Relaxed crystal structures

Zr(HPO3)2 (P-3m1), relaxed in vdW-DF3-opt2:
{"group": "P-3m1", "cell": {"a": 5.484, "c": 5.33}, "sites": [["Zr", "1a", 0, 0, 0], ["H", "2d", "1/3", "2/3", 0.429], ["P", "2d", "1/3", "2/3", 0.6928], ["O", "6i", 0.179, 0.821, 0.7772]]}

ZrO2 (P21/c), relaxed in vdW-DF3-opt2:
{"group": "P2_1/c", "cell": {"a": 5.143, "b": 5.24, "c": 5.309, "beta": 99.32}, "sites": [["Zr", "4e", 0.277, 0.0422, 0.2095], ["O", "4e", 0.0728, 0.341, 0.3373], ["O", "4e", 0.4476, 0.7583, 0.4804]]}

ZrO2 (P42/nmc), relaxed in vdW-DF3-opt2:
{"group": "P4_2/nmc", "origin": 2, "cell": {"a": 3.601, "c": 5.209}, "sites": [["Zr", "2a", 0.75, 0.25, 0.75], ["O", "4d", 0.25, 0.25, 0.0498]]}

ZrH2O (P63/mmc), relaxed in vdW-DF3-opt2:
{"group": "P6_3/mmc", "cell": {"a": 3.587, "c": 6.325}, "sites": [["Zr", "2c", "1/3", "2/3", 0.25], ["O", "2b", 0, 0, 0.25], ["H", "4f", "1/3", "2/3", 0.5756]]}

ZrP2O6 (R-3), relaxed in vdW-DF3-opt2:
{"group": "R-3", "cell": {"a": 5.361, "c": 16.354}, "sites": [["Zr", "3a", 0, 0, 0], ["P", "6c", 0, 0, 0.4332], ["O", "18f", 0.244, 0.885, 0.0729]]}

ZrO2 (Pbcn), relaxed in vdW-DF3-opt2:
{"group": "Pbcn", "cell": {"a": 5.006, "b": 5.7, "c": 5.221}, "sites": [["Zr", "4c", 0, 0.1902, 0.25], ["O", "8d", 0.2731, 0.4008, 0.4296]]}

Zr2H2O3 (R-3m), relaxed in vdW-DF3-opt2:
{"group": "R-3m", "cell": {"a": 3.576, "c": 20.69}, "sites": [["Zr", "6c", 0, 0, 0.0941], ["O", "3a", 0, 0, 0], ["O", "6c", 0, 0, 0.2078], ["H", "6c", 0, 0, 0.4064]]}

ZrP2O7 (R-3), relaxed in vdW-DF3-opt2:
{"group": "R-3", "cell": {"a": 5.326, "c": 19.211}, "sites": [["Zr", "3a", 0, 0, 0], ["P", "6c", 0, 0, 0.4179], ["O", "3b", 0, 0, 0.5], ["O", "18f", 0.2489, 0.889, 0.0621]]}

ZrP2O6 (R-3), relaxed in r2SCAN:
{"group": "R-3", "cell": {"a": 5.409, "c": 16.302}, "sites": [["Zr", "3a", 0, 0, 0], ["P", "6c", 0, 0, 0.4331], ["O", "18f", 0.2235, 0.8639, 0.0729]]}
